Relaxed surfaces of KNbS2 (P63/mmc)

Miller indices refer to the conventional cell with roughly a = 3.5 Å, c = 15.6 Å. A slab's termination, or an adsorbate's site, needn't be the most stable one. Unless it was free, the lattice is the bulk crystal's, which may come from another functional.

A (0001) slab (4 K, 4 Nb and 8 S atoms), relaxed in r2SCAN:
16
Lattice="3.478 0 0 0 6.024 0 0 0 30.8928" pbc="T T F"
K 0 6.008 7.973
S 0 2.035 10.093
S 1.739 4.993 10.118
Nb 1.739 1.011 11.606
Nb 0 4.01 11.626
S 0 2.001 13.138
S 1.739 5.027 13.146
K 1.739 3.012 15.438
K 0 0 15.455
S 0 4.009 17.747
S 1.739 1.011 17.755
Nb 0 2.001 19.287
Nb 1.739 5.026 19.267
S 1.739 0.977 20.8
S 0 4.043 20.775
K 1.739 3.028 22.919

A (0001) slab (2 K, 2 Nb and 4 S atoms), relaxed in r2SCAN with the first 3 atoms held:
8
Lattice="3.478 0 0 -1.739 3.012 0 0 0 28.5865" pbc="T T F"
Nb 1.739 1.004 11.613
S 0 2.008 13.14
K 0 0 15.446
K 0 0 7.829
S 0 2.008 10.083
S 1.739 1.004 17.721
Nb 0 2.008 19.263
S 1.739 1.004 20.739
